Relaxed structures: Ca2SbCl

In Ca2SbCl, every Ca atom was replaced by Mg, Sr or Cd. Each began in the structure of Ca2SbCl, and the atoms and the lattice relaxed within its symmetry.

Ca2SbCl (P3m1), relaxed in PBE (CP2K):
{"group": "P3m1", "cell": {"a": 4.65, "c": 7.428}, "sites": [["Ca", "1a", 0, 0, 0.6477], ["Ca", "1c", "2/3", "1/3", 0.2293], ["Cl", "1a", 0, 0, 0.0179], ["Sb", "1b", "1/3", "2/3", 0.4538]]}

Sr2SbCl (P3m1), relaxed in PBE (CP2K):
{"group": "P3m1", "cell": {"a": 4.886, "c": 7.889}, "sites": [["Cl", "1a", 0, 0, 0.021], ["Sb", "1b", "1/3", "2/3", 0.4528], ["Sr", "1a", 0, 0, 0.6485], ["Sr", "1c", "2/3", "1/3", 0.2264]]}

Cd2SbCl (P3m1), unstable to distortion according to a learned potential, relaxed in PBEsol (VASP):
{"group": "P3m1", "cell": {"a": 4.354, "c": 6.991}, "sites": [["Cd", "1a", 0, 0, 0.6453], ["Cd", "1c", "2/3", "1/3", 0.241], ["Cl", "1a", 0, 0, 0.0087], ["Sb", "1b", "1/3", "2/3", 0.4536]]}

Cd2SbCl (P3m1), unstable to distortion according to a learned potential, relaxed in PBE (CP2K):
{"group": "P3m1", "cell": {"a": 4.462, "c": 7.163}, "sites": [["Cd", "1a", 0, 0, 0.646], ["Cd", "1c", "2/3", "1/3", 0.2437], ["Cl", "1a", 0, 0, 0.0055], ["Sb", "1b", "1/3", "2/3", 0.4535]]}

Sr2SbCl (P3m1), held on the lattice of Ca2SbCl, relaxed in PBEsol (VASP):
{"group": "P3m1", "cell": {"a": 4.578, "c": 7.298}, "sites": [["Cl", "1a", 0, 0, 0.0328], ["Sb", "1b", "1/3", "2/3", 0.4495], ["Sr", "1a", 0, 0, 0.6563], ["Sr", "1c", "2/3", "1/3", 0.2101]]}

Sr2SbCl (P3m1), held on the lattice of Ca2SbCl, relaxed in PBE (CP2K):
{"group": "P3m1", "cell": {"a": 4.65, "c": 7.428}, "sites": [["Cl", "1a", 0, 0, 0.0296], ["Sb", "1b", "1/3", "2/3", 0.4506], ["Sr", "1a", 0, 0, 0.6547], ["Sr", "1c", "2/3", "1/3", 0.2137]]}
